Relaxed crystal structures

LiAg24Ca7F48 (P1), relaxed in r2SCAN:
{"group": "P1", "cell": {"a": 13.459, "b": 9.079, "c": 12.395, "alpha": 81.76, "beta": 91.66, "gamma": 51.25}, "sites": [["Li", "1a", 0.0847, 0.3128, -0.0088], ["Ag", "1a", 0.0174, 0.0053, -0.0065], ["Ca", "1a", 0.2524, -0.0225, 0.4892], ["Ca", "1a", 0.494, 0.017, 0], ["Ca", "1a", 0.7163, -0.0017, 0.5077], ["Ca", "1a", 0.7654, 0.4925, 0.0038], ["Ca", "1a", -0.0019, 0.4979, 0.4967], ["Ca", "1a", 0.2232, 0.519, 0.0113], ["Ca", "1a", 0.504, 0.4907, 0.4721], ["Ag", "1a", 0.1213, 0.0248, 0.758], ["Ag", "1a", 0.3805, -0.0087, 0.2495], ["Ag", "1a", 0.6284, -0.0166, 0.7582], ["Ag", "1a", 0.873, -0.0078, 0.2622], ["Ag", "1a", 0.8898, 0.5137, 0.7573], ["Ag", "1a", 0.1321, 0.4675, 0.2593], ["Ag", "1a", 0.3803, 0.4937, 0.7454], ["Ag", "1a", 0.6089, 0.532, 0.2353], ["Ag", "1a", 0.3621, 0.2402, 0.5316], ["Ag", "1a", 0.6299, 0.2504, -0.0036], ["Ag", "1a", 0.9048, 0.1792, 0.5117], ["Ag", "1a", 0.0096, 0.2496, 0.2494], ["Ag", "1a", 0.2334, 0.2568, 0.7678], ["Ag", "1a", 0.5166, 0.2688, 0.2292], ["Ag", "1a", 0.7145, 0.2954, 0.7385], ["Ag", "1a", 0.3949, 0.7291, -0.0276], ["Ag", "1a", 0.671, 0.6268, 0.5584], ["Ag", "1a", 0.8717, 0.7712, 0.0384], ["Ag", "1a", 0.1042, 0.7605, 0.5236], ["Ag", "1a", 0.2151, 0.7446, 0.2618], ["Ag", "1a", 0.5143, 0.769, 0.7393], ["Ag", "1a", 0.7307, 0.7399, 0.2645], ["Ag", "1a", 0.0152, 0.775, 0.7383], ["F", "1a", 0.991, 0.237, 0.0666], ["F", "1a", 0.2033, 0.2084, 0.5833], ["F", "1a", 0.4394, 0.3102, 0.0145], ["F", "1a", 0.7205, 0.2416, 0.5453], ["F", "1a", 0.813, 0.2033, 0.9716], ["F", "1a", 0.0369, 0.2337, 0.4418], ["F", "1a", 0.2588, 0.2621, 0.9561], ["F", "1a", 0.5084, 0.2503, 0.4399], ["F", "1a", 0.2222, 0.7704, 0.0392], ["F", "1a", 0.4613, 0.7214, 0.5718], ["F", "1a", 0.7071, 0.7476, 0.0787], ["F", "1a", 0.9211, 0.8103, 0.4813], ["F", "1a", 0.0135, 0.7874, 0.9397], ["F", "1a", 0.2908, 0.7046, 0.4546], ["F", "1a", 0.5627, 0.7613, 0.9206], ["F", "1a", 0.7646, 0.7371, 0.445], ["F", "1a", 0.0804, 0.1952, 0.8757], ["F", "1a", 0.0245, -0.1792, 0.1742], ["F", "1a", 0.9385, 0.0893, 0.736], ["F", "1a", 0.7476, -0.0081, 0.1602], ["F", "1a", 0.3525, 0.0874, 0.4007], ["F", "1a", 0.3112, -0.0793, 0.7884], ["F", "1a", 0.2249, 0.0024, 0.2932], ["F", "1a", 0.1726, -0.1118, 0.6225], ["F", "1a", 0.6612, 0.024, 0.9139], ["F", "1a", 0.5186, 0.0176, 0.1966], ["F", "1a", 0.444, 0.12, 0.8055], ["F", "1a", 0.4167, -0.1194, 0.1021], ["F", "1a", 1.0017, 0.0021, 0.3511], ["F", "1a", 0.8005, -0.1087, 0.6938], ["F", "1a", 0.7086, 0.1683, 0.338], ["F", "1a", 0.5914, -0.0693, 0.6036], ["F", "1a", 0.8943, 0.5715, 0.9181], ["F", "1a", 0.7993, 0.4141, 0.2073], ["F", "1a", 0.7468, 0.5005, 0.8079], ["F", "1a", 0.6111, 0.4705, 0.0763], ["F", "1a", 0.1509, 0.5115, 0.4196], ["F", "1a", 0.0254, 0.5304, 0.6832], ["F", "1a", 0.9494, 0.5612, 0.2986], ["F", "1a", 0.8972, 0.4122, 0.6096], ["F", "1a", 0.5147, 0.5, 0.8313], ["F", "1a", 0.2937, 0.4295, 0.1989], ["F", "1a", 0.2265, 0.6431, 0.8356], ["F", "1a", 0.0935, 0.4474, 0.0944], ["F", "1a", 0.5993, 0.6132, 0.3902], ["F", "1a", 0.5296, 0.3354, 0.6526], ["F", "1a", 0.4389, 0.575, 0.2785], ["F", "1a", 0.2647, 0.4692, 0.6473]]}
